Relaxed structures from a DFT study of interstitial F in amorphous In-Ga-Zn oxide (In:Ga:Zn = 1:3:2)

They can include metastable forms and reference structures, such as a clean host or a free molecule. Learned potentials proposed many of the starting structures, and made any amorphous part.

A periodic cell (FGa36In12O96Zn24, charge -1), relaxed in r2SCAN:
169
Lattice="12.808 0 0 0 12.808 0 0 0 12.808" pbc="T T T"
O 0.527 2.876 0.244
Ga 1.835 7.809 0.226
O 1.567 9.636 0.226
Ga 4.787 4.769 0.307
O 10.462 1.616 0.507
O 7.911 12.684 0.52
In 1.573 0.97 0.826
O 10.357 7.727 0.754
O 4.786 9.524 0.769
Ga 8.145 10.907 0.818
O 9.915 4.433 0.875
O 5.183 0.308 1.154
O 7.746 2.476 1.199
O 5.122 6.417 1.168
O 12.094 10.604 1.404
O 2.668 11.972 1.392
In 10.96 12.431 1.442
O 5.324 3.522 1.52
Ga 6.88 0.882 1.646
O 7.969 7.022 1.651
Ga 9.919 2.797 1.879
Zn 9.653 6.081 1.859
Ga 0.474 3.546 2.035
O 2.386 7.601 1.984
O 9.522 10.877 2.075
O 0.112 0.231 2.223
O 2.072 2.556 2.207
O 7.075 10.404 2.249
Zn 0.987 11.176 2.159
In 10.871 9.149 2.262
Ga 6.43 6.673 2.502
Ga 4.091 12.4 2.479
Ga 5.417 9.623 2.568
O 11.665 3 2.807
O 0.715 5.16 2.798
Zn 7.009 3.454 2.922
O 12.354 7.879 2.91
In 3.913 3.01 2.951
O 10.166 0.725 3.091
Zn 2.46 5.961 3.109
Ga 1.283 8.38 3.245
O 7.008 0.778 3.471
O 8.91 2.999 3.488
O 5.782 8.071 3.459
O 4.505 10.931 3.466
O 3.82 0.951 3.711
O 3.911 4.962 3.72
O 10.052 5.816 3.734
O 1.341 10.118 3.728
Ga 8.346 10.478 3.695
O 6.902 5.397 3.812
O 9.591 9.104 3.921
In 12.131 1.074 3.992
Ga 8.709 1.082 4.207
In 12.257 6.2 4.219
O 5.592 3.023 4.357
Zn 10.542 3.766 4.551
O 1.622 7.142 4.599
Ga 8.504 5.707 4.84
O 1.068 1.854 4.918
O 12.092 11.924 4.92
O 8.781 11.964 4.933
Zn 5.53 1.173 4.994
Ga 5.211 4.803 5.071
O 7.144 9.997 5.107
Ga 2.586 0.964 5.201
Ga 0.794 10.977 5.29
O 11.163 2.131 5.539
Zn 6.178 8.358 5.524
O 4.252 8.857 5.534
O 2.346 11.964 5.466
O 11.443 7.648 5.643
Ga 9.767 8.394 5.591
O 12.042 4.715 5.669
In 4.143 10.854 5.676
O 8.266 7.296 5.818
Zn 10.536 11.58 5.948
O 8.427 1.558 6.044
O 9.203 4.45 5.978
O 5.688 12.313 5.988
Ga 7.331 11.52 6.135
Zn 0.279 3.118 6.175
In 2.962 7.383 6.237
O 3.883 1.417 6.412
O 6.506 4.643 6.404
O 4.242 5.748 6.428
Zn 7.737 3.256 6.637
O 0.573 9.898 6.735
O 9.915 9.877 6.71
Ga 10.12 1.645 6.941
Ga 12.56 8.251 6.922
Zn 10.685 4.962 7.239
O 1.792 3.731 7.272
O 1.107 7.087 7.328
O 6.396 7.942 7.511
O 10.49 12.772 7.556
Ga 4.015 0.251 7.84
F 12.424 2.017 7.91
O 9.855 6.6 7.89
Ga 8.043 7.127 7.912
O 3.758 11.239 7.856
O 7.653 11.266 7.935
Zn 0.982 5.288 7.996
In 5.423 5.026 8.13
O 3.397 8.199 8.135
O 9.899 2.927 8.284
Ga 9.118 10.233 8.333
O 11.915 8.657 8.612
Ga 2.391 2.796 8.691
O 6.957 3.056 8.661
O 12.042 4.726 8.653
Zn 0.285 10.29 8.742
O 2.587 0.964 8.824
Ga 5.065 7.984 8.779
O 5.382 0.592 9.011
O 7.317 5.828 9.031
O 4.159 3.471 9.062
Ga 10.517 7.639 9.24
Zn 1.792 7.816 9.203
O 8.838 8.592 9.16
Ga 11.159 12.704 9.287
Ga 11.952 3.048 9.447
O 0.05 12.046 9.376
Zn 6.986 12.345 9.446
Ga 8.543 2.575 9.473
Ga 3.477 10.332 9.469
Ga 5.519 2.329 9.595
O 4.909 6.353 9.739
O 10.069 11.127 9.653
O 1.575 5.995 9.843
O 1.789 9.646 9.777
O 8.449 0.776 9.913
O 5.043 9.434 9.898
O 1.083 2.878 10.093
O 11.236 1.465 10.325
In 1.62 0.179 10.498
Zn 12.666 5.587 10.679
O 11.068 6.792 10.744
Zn 3.278 5.924 10.769
Ga 6.864 6.12 10.806
O 3.354 11.559 11.015
O 11.41 4.064 11.165
Zn 6.466 9.787 11.168
O 6.389 11.672 11.188
O 8.722 3.131 11.252
O 5.862 1.946 11.353
Ga 10.038 10.447 11.366
O 11.577 9.487 11.549
O 8.598 6.077 11.589
O 6.47 7.824 11.732
In 4.818 0.197 11.782
Zn 2.093 3.203 11.773
Ga 9.741 4.648 11.828
O 6.082 4.765 11.787
In 9.084 0.889 11.871
O 2.885 1.342 11.937
O 3.323 7.558 11.944
Zn 11.81 2.298 12.084
Ga 11.615 7.763 12.212
O 8.463 9.745 12.183
O 0.493 12.593 12.201
O 3.186 4.667 12.262
Zn 0.099 10.701 12.319
O 10.281 11.997 12.265
Zn 6.988 3.171 12.375
O 0.386 6.893 12.413
Zn 8.396 7.707 12.709
Ga 4.907 7.842 12.79
Zn 3.2 10.561 12.765

A periodic cell (FGa36In12O96Zn24, charge -1), relaxed in HSE06:
169
Lattice="12.808 0 0 0 12.808 0 0 0 12.808" pbc="T T T"
Ga 1.829 7.805 0.235
O 1.568 9.629 0.228
O 0.52 2.861 0.251
Ga 4.786 4.78 0.306
O 10.452 1.614 0.518
O 7.884 12.657 0.527
In 1.556 0.959 0.821
O 10.355 7.737 0.764
O 4.791 9.518 0.772
Ga 8.156 10.892 0.834
O 9.915 4.432 0.878
O 5.171 0.299 1.147
O 7.711 2.455 1.175
O 5.131 6.419 1.173
O 12.088 10.6 1.421
O 2.656 11.975 1.396
O 5.306 3.53 1.514
In 10.957 12.423 1.461
Ga 6.864 0.87 1.644
O 7.963 7.011 1.654
Ga 9.946 2.808 1.882
Zn 9.653 6.082 1.86
Ga 0.479 3.535 2.04
O 2.36 7.587 1.992
O 9.527 10.866 2.083
O 0.101 0.231 2.221
O 2.075 2.547 2.191
Zn 0.982 11.178 2.17
In 10.876 9.145 2.269
O 7.088 10.383 2.258
Ga 6.43 6.675 2.513
Ga 4.08 12.398 2.473
Ga 5.421 9.626 2.567
O 11.671 2.988 2.804
O 0.697 5.145 2.813
In 3.909 3.005 2.936
Zn 7.006 3.436 2.914
O 12.339 7.872 2.935
O 10.178 0.705 3.106
Zn 2.44 5.951 3.13
Ga 1.269 8.368 3.254
O 7.013 0.775 3.461
O 8.914 2.987 3.46
O 5.776 8.074 3.456
O 4.51 10.936 3.454
O 3.81 0.95 3.699
O 3.885 4.931 3.733
O 10.051 5.807 3.734
O 1.322 10.106 3.727
Ga 8.352 10.466 3.704
O 6.897 5.402 3.829
O 9.607 9.104 3.926
In 12.132 1.071 3.995
Ga 8.71 1.076 4.196
In 12.244 6.19 4.226
O 5.582 3.013 4.324
Zn 10.527 3.753 4.565
O 1.622 7.144 4.607
Ga 8.509 5.713 4.837
O 1.069 1.849 4.91
O 12.103 11.932 4.924
O 8.778 11.953 4.929
Zn 5.526 1.168 4.979
Ga 5.204 4.784 5.064
O 7.161 9.986 5.117
Ga 2.582 0.955 5.187
Ga 0.794 10.974 5.285
O 2.347 11.956 5.449
O 11.165 2.122 5.532
Zn 6.157 8.373 5.528
O 4.237 8.886 5.529
Ga 9.775 8.397 5.595
O 12.03 4.71 5.666
O 11.442 7.637 5.656
In 4.143 10.872 5.67
O 8.287 7.291 5.827
Zn 10.539 11.586 5.941
O 8.436 1.555 6.022
O 9.183 4.452 5.972
O 5.695 12.298 5.962
Ga 7.336 11.514 6.132
Zn 0.3 3.128 6.166
In 2.968 7.402 6.227
O 3.869 1.396 6.4
O 6.443 4.555 6.425
O 4.268 5.796 6.399
Zn 7.761 3.252 6.701
O 0.562 9.9 6.724
O 9.929 9.881 6.709
Ga 10.115 1.635 6.925
Ga 12.567 8.249 6.917
O 1.803 3.748 7.28
Zn 10.669 4.947 7.251
O 1.119 7.094 7.316
O 6.397 7.947 7.507
O 10.505 12.777 7.558
Ga 4.008 0.262 7.845
F 12.453 2.034 7.905
O 9.843 6.583 7.914
Ga 8.044 7.141 7.917
O 3.756 11.256 7.852
O 7.678 11.282 7.928
Zn 0.98 5.301 8.013
In 5.393 5.05 8.115
O 3.404 8.224 8.115
O 9.869 2.915 8.249
Ga 9.141 10.252 8.329
O 11.922 8.654 8.603
Ga 2.41 2.808 8.689
O 7.007 3.045 8.693
O 12.042 4.722 8.658
Zn 0.294 10.302 8.723
Ga 5.063 7.984 8.768
O 2.604 0.98 8.855
O 5.412 0.611 8.955
O 4.183 3.472 9.033
O 7.283 5.856 9.028
O 8.852 8.607 9.137
Ga 10.521 7.646 9.228
Zn 1.799 7.835 9.178
Ga 11.181 12.722 9.283
O 0.067 12.058 9.369
Zn 6.994 12.361 9.442
Ga 8.583 2.547 9.496
Ga 12.027 3.056 9.458
Ga 3.487 10.334 9.453
Ga 5.541 2.332 9.566
O 4.875 6.357 9.713
O 10.089 11.139 9.658
O 1.562 6.029 9.848
O 1.8 9.665 9.758
O 5.044 9.431 9.885
O 8.474 0.762 9.962
O 1.115 2.938 10.088
O 11.275 1.491 10.302
In 1.646 0.14 10.505
Zn 12.657 5.612 10.691
O 11.065 6.82 10.741
Zn 3.262 5.932 10.776
Ga 6.871 6.118 10.808
O 3.367 11.558 11.014
O 11.412 4.081 11.176
Zn 6.456 9.794 11.162
O 6.363 11.681 11.17
O 5.835 1.942 11.329
O 8.732 3.121 11.268
Ga 10.034 10.468 11.371
O 8.602 6.069 11.589
O 11.559 9.499 11.566
O 6.464 7.82 11.729
In 4.814 0.202 11.786
Zn 2.102 3.187 11.796
Ga 9.739 4.639 11.835
O 6.08 4.778 11.789
In 9.054 0.883 11.923
O 2.874 1.323 11.945
O 3.322 7.551 11.968
Zn 11.787 2.314 12.087
Ga 11.602 7.775 12.214
O 8.461 9.754 12.183
O 0.508 12.576 12.194
O 3.193 4.663 12.257
Zn 0.095 10.691 12.338
O 10.265 12.004 12.293
Zn 6.966 3.164 12.352
O 0.369 6.91 12.425
Zn 8.389 7.7 12.713
Ga 4.91 7.838 12.797
Zn 3.195 10.558 12.772
